Relaxed structures: Cmc21 MoP2(010) on Cmcm NiB(111)

2 cells of MoP2(010) on 2 of NiB(111), with [001] along [11-2]; the film is strained by +3.2% and −3.1% in the plane and +0.2% along its normal. The learned potential PET-MAD placed the film on the substrate, for up to three pairs of terminations. DFT then relaxed up to 6 Å on each side of the interface, with the rest of the substrate held and the rest of the film rigid, and the same atoms of each slab alone.

The interface (24 B, 12 Mo, 24 Ni and 24 P atoms), relaxed in r2SCAN+rVV10:
84
Lattice="-2.8551 4.0068 0 -5.0064 -4.0068 0 0 0 40.96" pbc="T T F"
B -4.268 -2.386 6.622
B -3.193 1.621 6.622
Ni -4.197 -0.322 6.8
Ni -3.121 3.685 6.8
Ni -6.173 -1.917 7.107
B -6.149 0.248 7.068
B -2.218 0.248 7.068
Ni -5.097 2.09 7.107
B -7.065 -0.583 8.503
B -3.134 -0.583 8.503
Ni -4.204 -2.475 8.741
Ni -3.128 1.531 8.741
Ni -5.108 -0.075 9.14
Ni -1.177 -0.075 9.14
B -6.145 -1.937 9.25
B -5.069 2.07 9.25
B -6.003 1.225 10.539
B -2.072 1.225 10.539
Ni -7.068 -0.646 10.674
Ni -3.138 -0.646 10.674
Ni -5.085 -2.272 11.099
Ni -4.01 1.735 11.099
B -5.081 -0.125 11.256
B -1.151 -0.125 11.256
B -6.007 -0.969 12.525
B -2.076 -0.969 12.525
Ni -6.003 1.177 12.682
Ni -2.072 1.177 12.682
Ni -4.015 -0.449 13.101
Ni -2.939 3.556 13.078
B -5.065 -2.311 13.258
B -4.015 1.69 13.257
B -4.941 0.843 14.547
B -1.004 0.861 14.523
Ni -5.988 -1.022 14.65
Ni -2.074 -1.022 14.671
Ni -4.012 -2.621 15.129
Ni -2.94 1.354 15.05
B -2.942 3.529 15.2
B -4.052 -0.486 15.34
B -3.804 2.686 16.505
Ni -0.967 0.86 16.687
B -4.891 -1.305 16.764
Ni -4.891 0.912 16.753
Ni -6.868 -0.739 16.924
Ni -2.878 -0.655 17.022
B -2.841 1.338 17.207
B -3.987 -2.628 17.546
P -5.2 1.894 18.724
P -7.705 -0.12 18.79
Mo -4.488 -2.007 19.937
Mo -2.021 0.005 19.862
P -4.376 0.492 20.143
P -1.826 2.5 20.172
P -2.939 -1.453 21.71
P -0.438 0.548 21.704
Mo -3.442 2.01 21.942
Mo -5.935 0.002 21.971
P -6.307 -2.161 23.187
P -3.798 -0.15 23.188
P -6.481 0.833 24.258
P -3.978 2.836 24.258
Mo -3.255 -0.982 25.472
Mo -0.752 1.022 25.472
P -5.609 -0.453 25.748
P -3.106 1.551 25.748
P -4.181 -2.455 27.288
P -1.678 -0.451 27.288
Mo -4.685 1.022 27.562
Mo -2.182 3.025 27.562
P -5.053 -1.168 28.775
P -2.549 0.835 28.775
P -7.739 -0.144 29.847
P -5.236 1.86 29.847
Mo -4.507 -1.996 31.068
Mo -2.003 0.008 31.068
P -4.365 0.537 31.298
P -1.862 2.54 31.298
P -2.954 -1.473 32.977
Mo -5.928 -0.009 33.023
P -0.451 0.531 32.977
Mo -3.425 1.995 33.023
P -6.364 -2.074 34.39
P -3.861 -0.071 34.39

The slab of Cmcm NiB(111) alone (24 B and 24 Ni atoms), relaxed in r2SCAN+rVV10:
48
Lattice="-2.8551 4.0068 0 -5.0064 -4.0068 0 0 0 24" pbc="T T F"
B -4.268 -2.386 6.731
B -3.193 1.621 6.731
Ni -4.197 -0.322 6.91
Ni -3.121 3.685 6.91
Ni -6.173 -1.917 7.216
B -6.149 0.248 7.178
B -2.218 0.248 7.178
Ni -5.097 2.09 7.216
B -7.065 -0.583 8.613
B -3.134 -0.583 8.613
Ni -4.204 -2.475 8.85
Ni -3.128 1.531 8.85
Ni -5.108 -0.075 9.249
Ni -1.177 -0.075 9.249
B -6.145 -1.937 9.36
B -5.069 2.07 9.36
B -6.003 1.225 10.648
B -2.072 1.225 10.648
Ni -7.068 -0.646 10.784
Ni -3.138 -0.646 10.784
Ni -5.085 -2.272 11.208
Ni -4.01 1.735 11.208
B -5.081 -0.125 11.365
B -1.151 -0.125 11.365
B -6.007 -0.969 12.635
B -2.076 -0.969 12.635
Ni -6.003 1.177 12.792
Ni -2.072 1.177 12.792
Ni -4.016 -0.446 13.217
Ni -2.941 3.56 13.217
B -5.083 -2.312 13.362
B -4.007 1.695 13.362
B -4.937 0.854 14.644
B -1.006 0.854 14.644
Ni -5.995 -1.012 14.766
Ni -2.064 -1.012 14.766
Ni -4.025 -2.629 15.176
Ni -2.949 1.378 15.176
B -4.039 -0.495 15.428
B -2.963 3.512 15.428
B -4.948 -1.324 16.838
Ni -4.932 0.848 16.798
Ni -1.001 0.848 16.798
B -3.873 2.683 16.838
Ni -6.894 -0.768 17.105
Ni -2.964 -0.768 17.105
B -3.989 -2.705 17.298
B -2.914 1.302 17.298

The strained slab of Cmc21 MoP2(010) alone (12 Mo and 24 P atoms), relaxed in r2SCAN+rVV10:
36
Lattice="-2.8551 4.0068 0 -5.0064 -4.0068 0 0 0 28.8" pbc="T T F"
P -7.761 -0.073 6.526
P -5.258 1.931 6.526
Mo -4.493 -2.007 7.832
Mo -1.99 -0.004 7.832
P -4.373 0.56 7.986
P -1.87 2.563 7.986
P -2.948 -1.437 9.618
P -0.445 0.567 9.618
Mo -5.947 0.032 9.827
Mo -3.443 2.036 9.827
P -6.313 -2.129 11.072
P -3.81 -0.126 11.072
P -6.484 0.846 12.141
P -3.98 2.85 12.141
Mo -3.257 -0.969 13.355
Mo -0.754 1.035 13.355
P -5.611 -0.44 13.63
P -3.108 1.564 13.63
P -4.183 -2.442 15.171
P -1.68 -0.438 15.171
Mo -4.687 1.035 15.445
Mo -2.184 3.038 15.445
P -5.055 -1.155 16.658
P -2.551 0.848 16.658
P -7.741 -0.131 17.73
P -5.238 1.873 17.73
Mo -4.508 -1.982 18.951
Mo -2.005 0.021 18.951
P -4.367 0.55 19.181
P -1.864 2.553 19.181
P -2.956 -1.46 20.86
Mo -5.93 0.004 20.906
P -0.453 0.544 20.86
Mo -3.427 2.008 20.906
P -6.366 -2.061 22.273
P -3.863 -0.058 22.273
